Relaxed crystal structures

MgZnSe2 (R3m), relaxed in HSE06:
{"group": "R3m", "cell": {"a": 4.118, "c": 20.227}, "sites": [["Mg", "3a", 0, 0, 0], ["Zn", "3a", 0, 0, 0.4998], ["Se", "3a", 0, 0, 0.8723], ["Se", "3a", 0, 0, 0.3778]]}

AgZn2InPo4 (I-4), no spin, relaxed in HSE06:
{"group": "I-4", "cell": {"a": 6.525, "c": 12.999}, "sites": [["Zn", "2a", 0, 0, 0], ["In", "2b", 0, 0, 0.5], ["Zn", "2c", 0, 0.5, 0.25], ["Ag", "2d", 0, 0.5, 0.75], ["Po", "8g", 0.2331, 0.2476, 0.1273]]}
